Relaxed surfaces of SiAs2Se4 (Cm)

Miller indices refer to the conventional cell with roughly a = 6.7 Å, b = 3.8 Å, c = 12.6 Å, beta = 100.1°. A slab's termination, or an adsorbate's site, needn't be the most stable one. Unless it was free, the lattice is the bulk crystal's, which may come from another functional.

A (001) slab (2 As, 4 Se and 1 Si atoms), relaxed in r2SCAN+rVV10 with the first 3 atoms held:
7
Lattice="3.7778 0 0 -1.8889 3.3296 0 0 0 23.4587" pbc="T T F"
Se 0 2.216 10.204
Si 1.889 3.148 11.732
Se 1.889 1.143 13.269
Se 1.889 3.301 6.964
As 1.889 0.889 8.385
As 0 2.099 15.082
Se 0 0.07 16.502
